Relaxed surfaces of BiTlSe2 (P4/mmm)

Miller indices refer to the conventional cell with roughly a = 4.3 Å, c = 6.1 Å. A slab's termination, or an adsorbate's site, needn't be the most stable one. Unless it was free, the lattice is the bulk crystal's, which may come from another functional.

A (001) slab (3 Bi, 6 Se and 3 Tl atoms), relaxed in r2SCAN+rVV10 with the first 4 atoms held:
12
Lattice="4.2927 0 0 0 4.2927 0 0 0 29.519" pbc="T T F"
Bi 0 0 13.254
Se 2.146 2.146 13.254
Se 0 0 16.265
Tl 2.146 2.146 16.265
Se 2.146 2.146 6.874
Bi 0 0 7.238
Se 0 0 9.864
Tl 2.146 2.146 10.096
Se 2.146 2.146 19.484
Bi 0 0 19.613
Se 0 0 22.215
Tl 2.146 2.146 22.87

A (111) slab (6 Bi, 12 Se and 6 Tl atoms), relaxed in r2SCAN+rVV10 with the first 8 atoms held:
24
Lattice="6.0708 0 0 3.0354 6.7452 0 0 0 29.3689" pbc="T T F"
Se 3.035 2.647 12.651
Bi 6.071 2.647 12.651
Tl 3.035 5.337 14.007
Se 6.071 5.337 14.007
Bi 3.035 1.281 15.362
Se 6.071 1.281 15.362
Se 3.035 3.971 16.717
Tl 6.071 3.971 16.717
Se 3.035 4.784 7.219
Bi 6.071 5.12 7.378
Tl 6.071 1.221 7.85
Se 3.035 0.812 8.128
Se 6.071 3.759 9.895
Bi 3.035 4.171 9.888
Se 3.035 6.673 10.836
Tl 6.071 6.701 11.19
Se 6.071 6.71 18.154
Bi 6.071 0.122 18.32
Se 6.071 2.549 19.468
Tl 3.035 2.851 19.565
Se 3.035 5.669 20.86
Bi 6.071 5.715 20.86
Se 3.035 1.144 22.205
Tl 6.071 1.75 22.417

A (113) slab (7 Bi, 14 Se and 7 Tl atoms), relaxed in r2SCAN+rVV10 with the first 12 atoms held:
28
Lattice="6.0708 0 0 3.0354 10.9183 0 0 0 27.0199" pbc="T T F"
Bi 3.035 9.178 11.417
Se 6.071 9.178 11.417
Se 3.035 2.453 12.254
Tl 6.071 2.453 12.254
Se 3.035 6.646 13.091
Bi 6.071 6.646 13.091
Se 3.035 10.84 13.929
Tl 6.071 10.84 13.929
Bi 3.035 4.115 14.766
Se 6.071 4.115 14.766
Tl 3.035 8.308 15.603
Se 6.071 8.308 15.603
Tl 3.035 9.861 7.076
Se 6.071 10.244 7.362
Tl 6.071 7.31 8.612
Se 3.035 7.683 9.229
Bi 3.035 0.496 9.653
Se 6.071 0.6 9.783
Tl 3.035 4.678 10.082
Se 6.071 5.19 10.894
Bi 6.071 1.48 16.095
Se 3.035 1.883 16.555
Se 3.035 5.869 17.54
Bi 6.071 9.759 17.839
Tl 6.071 5.049 17.899
Se 3.035 10.08 18.275
Bi 3.035 7.596 19.486
Se 6.071 7.743 19.692

A (210) slab (14 Bi, 28 Se and 14 Tl atoms), relaxed in r2SCAN+rVV10 with the first 20 atoms held:
56
Lattice="9.5989 0 0 0 12.0472 0 0 0 27.8984" pbc="T T F"
Se 4.799 0 12.029
Tl 4.799 3.012 12.029
Se 4.799 6.024 12.029
Tl 4.799 9.035 12.029
Bi 7.679 0 12.989
Se 7.679 3.012 12.989
Bi 7.679 6.024 12.989
Se 7.679 9.035 12.989
Se 0.96 0 13.949
Tl 0.96 3.012 13.949
Se 0.96 6.024 13.949
Tl 0.96 9.035 13.949
Bi 3.84 0 14.909
Se 3.84 3.012 14.909
Bi 3.84 6.024 14.909
Se 3.84 9.035 14.909
Se 6.719 0 15.869
Tl 6.719 3.012 15.869
Se 6.719 6.024 15.869
Tl 6.719 9.035 15.869
Se 9.522 9.607 7.06
Bi 0.137 0.021 7.494
Tl 2.962 9.226 7.651
Tl 2.722 3.255 7.791
Se 2.781 0.239 8.399
Se 2.842 6.296 8.468
Se 5.8 9.435 8.916
Se 5.585 3.342 8.967
Tl 8.761 3.233 9.112
Bi 5.436 5.947 9.261
Bi 5.66 11.958 9.327
Tl 8.638 9.054 9.986
Se 8.583 0.238 10.174
Se 8.58 5.99 10.343
Se 1.883 3.199 10.837
Se 1.957 9.277 10.818
Bi 1.779 5.854 11.002
Bi 1.858 11.905 11.081
Bi 0.062 5.882 16.817
Bi 0.14 11.878 16.896
Se 9.561 3.253 17.08
Se 0.037 9.222 17.061
Se 2.939 12.013 17.556
Se 2.935 6.261 17.724
Tl 2.881 3.03 17.912
Bi 5.859 5.935 18.571
Bi 6.082 11.971 18.637
Tl 2.757 9.256 18.786
Se 5.933 9.365 18.932
Se 5.719 3.412 18.982
Se 8.677 0.272 19.431
Se 8.737 6.263 19.499
Tl 8.797 9.279 20.107
Tl 8.557 3.202 20.248
Bi 1.783 6.045 20.405
Se 1.996 3.583 20.838
